Relaxed structures: P-3m1 MgI2(0001) on Fm-3m SrF2(111)

1 cell of MgI2(0001) on 1 of SrF2(111), with [2-1-10] along [10-1]; the film is strained by −1.8% and −1.8% in the plane and +1.1% along its normal. The learned potential PET-MAD placed the film on the substrate, for up to three pairs of terminations. DFT then relaxed up to 6 Å on each side of the interface, with the rest of the substrate held and the rest of the film rigid, and the same atoms of each slab alone.

The interface (12 F, 6 I, 3 Mg and 6 Sr atoms), relaxed in r2SCAN+rVV10:
27
Lattice="4.0827 0 0 -2.0414 3.5358 0 0 0 51.84" pbc="T T F"
F 0.004 0.002 6.789
Sr 2.043 1.178 7.605
F 0.004 2.357 8.443
F 2.043 1.18 10.081
Sr -0.002 2.357 10.921
F 0 0 11.757
F 0 2.357 13.424
Sr 0 0 14.258
F 2.041 1.179 15.091
F 0 0 16.758
Sr 2.041 1.179 17.591
F 0 2.357 18.424
F 2.041 1.179 20.091
Sr -0.001 2.356 20.92
F 2.04 3.535 21.761
F -0.005 2.355 23.399
Sr 2.036 3.534 24.234
F 2.035 1.177 25.052
I 2.001 3.532 27.908
Mg 2.001 1.175 29.586
I -0.04 2.353 31.279
I 2.001 3.531 34.817
Mg 2.001 1.174 36.507
I -0.041 2.352 38.197
I 1.998 3.527 41.723
Mg 1.997 1.168 43.406
I -0.042 2.348 45.085

The strained slab of P-3m1 MgI2(0001) alone (6 I and 3 Mg atoms), relaxed in r2SCAN+rVV10:
9
Lattice="4.0827 0 0 -2.0414 3.5358 0 0 0 30.24" pbc="T T F"
I 1.996 3.53 6.542
Mg 1.995 1.174 8.224
I -0.045 2.349 9.909
I 2 3.53 13.431
Mg 2.001 1.173 15.121
I -0.041 2.352 16.811
I 1.998 3.527 20.337
Mg 1.997 1.168 22.019
I -0.042 2.348 23.698
